Relaxed surfaces of Hf3HgC (Cmcm)

Miller indices refer to the conventional cell with roughly a = 3.4 Å, b = 11.9 Å, c = 9.1 Å. A slab's termination, or an adsorbate's site, needn't be the most stable one. Unless it was free, the lattice is the bulk crystal's, which may come from another functional.

A (100) slab (12 C, 36 Hf and 12 Hg atoms), relaxed in r2SCAN:
60
Lattice="9.0857 0 0 0 11.7425 0 0 0 23.4094" pbc="T T F"
Hg 2.271 3.039 7.548
Hg 6.814 8.703 7.548
Hf 6.814 0.206 7.555
Hf 4.864 4.419 7.625
Hf 8.765 4.419 7.625
Hf 0.321 7.324 7.625
Hf 4.222 7.324 7.625
Hf 2.271 11.537 7.555
C 0 0 7.685
C 4.543 0 7.685
Hg 6.814 2.821 8.894
Hg 2.271 8.921 8.894
Hf 0.338 1.505 9.195
Hf 4.204 1.505 9.195
C 0 5.871 9.176
C 4.543 5.871 9.176
Hf 4.881 10.238 9.195
Hf 8.747 10.238 9.195
Hf 2.271 5.41 9.276
Hf 6.814 6.333 9.276
C 0 0 10.844
C 4.543 0 10.844
Hf 4.952 4.396 10.848
Hf 8.677 4.396 10.848
Hf 0.409 7.346 10.848
Hf 4.134 7.346 10.848
Hf 6.814 0.449 10.911
Hg 2.271 2.973 10.904
Hg 6.814 8.769 10.904
Hf 2.271 11.293 10.911
Hg 6.814 2.898 12.505
Hf 2.271 5.422 12.499
Hf 6.814 6.321 12.499
Hg 2.271 8.844 12.505
Hf 0.409 1.475 12.562
Hf 4.134 1.475 12.562
C 0 5.871 12.566
C 4.543 5.871 12.566
Hf 4.952 10.268 12.562
Hf 8.677 10.268 12.562
Hf 6.814 0.462 14.133
Hf 2.271 11.281 14.133
C 0 0 14.234
C 4.543 0 14.234
Hf 4.881 4.366 14.215
Hf 8.747 4.366 14.215
Hf 0.338 7.376 14.215
Hf 4.204 7.376 14.215
Hg 2.271 3.05 14.516
Hg 6.814 8.692 14.516
C 0 5.871 15.724
C 4.543 5.871 15.724
Hf 0.321 1.452 15.785
Hf 4.222 1.452 15.785
Hf 4.864 10.29 15.785
Hf 8.765 10.29 15.785
Hg 6.814 2.832 15.862
Hf 2.271 5.665 15.855
Hf 6.814 6.077 15.855
Hg 2.271 8.91 15.862

A (100) slab with H added as an adsorbate (12 C, 1 H, 36 Hf and 12 Hg atoms), relaxed in r2SCAN with the first 30 atoms held:
61
Lattice="9.0857 0 0 0 11.7425 0 0 0 23.4094" pbc="T T F"
Hf 6.814 0.206 6.305
Hg 2.271 3.039 6.298
Hg 6.814 8.703 6.298
Hf 2.271 11.537 6.305
C 0 0 6.435
C 4.543 0 6.435
Hf 4.864 4.419 6.375
Hf 8.765 4.419 6.375
Hf 0.321 7.324 6.375
Hf 4.222 7.324 6.375
Hg 6.814 2.821 7.644
Hg 2.271 8.921 7.644
Hf 0.338 1.505 7.945
Hf 4.204 1.505 7.945
C 0 5.871 7.926
C 4.543 5.871 7.926
Hf 4.881 10.238 7.945
Hf 8.747 10.238 7.945
Hf 2.271 5.41 8.026
Hf 6.814 6.333 8.026
C 0 0 9.594
C 4.543 0 9.594
Hf 4.952 4.396 9.598
Hf 8.677 4.396 9.598
Hf 0.409 7.346 9.598
Hf 4.134 7.346 9.598
Hf 6.814 0.449 9.661
Hg 2.271 2.973 9.654
Hg 6.814 8.769 9.654
Hf 2.271 11.293 9.661
Hg 6.814 2.896 11.245
Hf 2.273 5.415 11.245
Hf 6.812 6.328 11.245
Hg 2.272 8.847 11.245
Hf 0.409 1.47 11.328
Hf 4.138 1.474 11.312
C 0 5.871 11.305
C 4.543 5.871 11.311
Hf 4.947 10.268 11.312
Hf 8.676 10.272 11.328
Hf 6.811 0.464 12.885
Hf 2.275 11.278 12.885
C 0 0 13.035
C 4.543 0 12.982
Hf 4.892 4.368 12.961
Hf 8.729 4.379 12.955
Hf 0.357 7.364 12.955
Hf 4.194 7.374 12.961
Hg 2.268 3.043 13.242
Hg 6.818 8.7 13.242
Hf 4.227 1.465 14.522
C 0 5.871 14.467
C 4.543 5.871 14.471
Hf 4.858 10.278 14.522
Hf 0.368 1.452 14.58
Hg 6.851 2.829 14.608
Hf 2.271 5.635 14.591
Hf 6.814 6.108 14.591
Hg 2.235 8.914 14.608
Hf 8.718 10.29 14.58
H 0 0 15.864

A (100) slab with H added as an adsorbate (12 C, 1 H, 36 Hf and 12 Hg atoms), relaxed in r2SCAN with the first 30 atoms held:
61
Lattice="9.0857 0 0 0 11.7425 0 0 0 23.4094" pbc="T T F"
Hf 6.814 0.206 6.305
Hg 2.271 3.039 6.298
Hg 6.814 8.703 6.298
Hf 2.271 11.537 6.305
C 0 0 6.435
C 4.543 0 6.435
Hf 4.864 4.419 6.375
Hf 8.765 4.419 6.375
Hf 0.321 7.324 6.375
Hf 4.222 7.324 6.375
Hg 6.814 2.821 7.644
Hg 2.271 8.921 7.644
Hf 0.338 1.505 7.945
Hf 4.204 1.505 7.945
C 0 5.871 7.926
C 4.543 5.871 7.926
Hf 4.881 10.238 7.945
Hf 8.747 10.238 7.945
Hf 2.271 5.41 8.026
Hf 6.814 6.333 8.026
C 0 0 9.594
C 4.543 0 9.594
Hf 4.952 4.396 9.598
Hf 8.677 4.396 9.598
Hf 0.409 7.346 9.598
Hf 4.134 7.346 9.598
Hf 6.814 0.449 9.661
Hg 2.271 2.973 9.654
Hg 6.814 8.769 9.654
Hf 2.271 11.293 9.661
Hg 6.814 2.906 11.247
Hf 2.271 5.438 11.235
Hf 6.814 6.313 11.242
Hf 0.411 1.471 11.317
Hf 4.132 1.471 11.317
C 4.545 5.87 11.314
C 9.083 5.87 11.314
Hg 2.271 8.851 11.258
Hf 4.959 10.275 11.32
Hf 8.67 10.275 11.32
Hf 6.814 0.503 12.895
Hf 2.271 11.269 12.943
C 4.547 0.002 12.991
C 9.081 0.002 12.991
Hf 4.888 4.36 12.978
Hf 8.741 4.36 12.978
Hf 0.342 7.371 12.955
Hf 4.201 7.371 12.955
Hg 2.271 3.128 13.184
Hg 6.814 8.651 13.243
Hf 0.364 1.474 14.517
Hf 4.179 1.474 14.517
C 4.547 5.878 14.476
C 9.082 5.878 14.476
Hf 4.936 10.294 14.525
Hf 8.692 10.294 14.525
Hf 2.271 5.677 14.605
Hf 6.814 6.086 14.614
Hg 2.271 8.905 14.61
H 2.271 0.679 14.659
Hg 6.814 2.848 14.663
